Na2ZnSiSe4 (I-42m)

Na2ZnSiSe4 was modelled from Ag2CdSiSe4 (I-42m; itself a constructed crystal) by replacing Ag by Na, then replacing Cd by Zn.

How was it computed?
Structure relaxed by HSE06 in the program VASP. Relaxed separately: r2SCAN (VASP) and the machine-learned potential PET-MAD-S 1.6.

Computing times, on virtual CPUs of a shared Intel Xeon server
Method | k-points | One run
HSE06 (VASP) | 3×3×3 | 9.7 min on 2 CPUs
r2SCAN (VASP) | 6×6×6 | 4.2 min on 4 CPUs
DD-r2SCANH (VASP) | 3×3×3 | 3.7 min on 4 CPUs
PET-MAD-S 1.6 | n/a | under 1 s on 1 CPU
One run is the wall time to compute the 8-atom cell from scratch, at fixed geometry with those k-points, plus any analysis of its bands, orbitals and charges, which differs between methods. One run of DD-r2SCANH (VASP) leaves out the run for its permittivity. Semilocal runs correct the energies, forces and stresses of HSE06 (VASP) for a coarse k-mesh, and a single run's time leaves them out.

Optical values are for the mean permittivity over polarisations, from direct transitions, broadened by 0.1 eV or more, and lack excitons, local fields and phonons. They have a k-mesh of their own (10×10×10), which can leave them a few per cent off. For HSE06 they come from its own bands, often on a coarser mesh. The onset of absorption is not the band gap. In tests on known crystals, it was typically 23% too low in PBEsol and 8% too low in r2SCAN, but 9% too high with the hybrid HSE06. In tests on transparent crystals, the index at 589 nm was typically 11% too high in PBEsol and 6% too high in r2SCAN, and 3 or 4% off with the hybrid HSE06. The HSE06 k-mesh is coarse, which can put its gap about 0.05 eV off.

Where are the atoms?
{"space_group": "I-42m (No. 121)", "abc_angstrom": [5.561, 5.561, 13.608], "angles": [90, 90, 90], "sites": [["Si", "2b", 0, 0, 0.5], ["Se", "8i", 0.2682, 0.2682, 0.1006], ["Na", "4d", 0, 0.5, 0.25], ["Zn", "2a", 0, 0, 0]]}

Na has 4 Se at 2.83 Å; Zn has 4 Se at 2.51 Å; Si has 4 Se at 2.28 Å.

What does the calculation predict?
Property | Method and value
Band gap (eV) | HSE06 gives 2.04, r2SCAN gives 1.51
Formation energy (eV/atom) | HSE06 gives −0.861, r2SCAN gives −0.883, PET-MAD-S 1.6 gives −0.899
Volume per atom (Å³) | HSE06 gives 26.31, r2SCAN gives 26.00, PET-MAD-S 1.6 gives 26.14
Onset of strong absorption (10 per μm), in eV | HSE06 gives 3.88, r2SCAN gives 3.36
Reflectance at 589 nm (%) | HSE06 gives 15.0, r2SCAN gives 18.0
Refractive index at 589 nm | HSE06 gives 2.26, r2SCAN gives 2.47

In HSE06 the gap is indirect; the conduction edge is mainly Se s and Zn s. WC in the program GPAW disagrees on the band gap, giving 0.91 eV. PBEsol in the program VASP disagrees on the band gap, giving 0.93 eV.

What is known of its stability?
At 0 K, PBEsol in the program VASP finds almost no stiffness against one strain.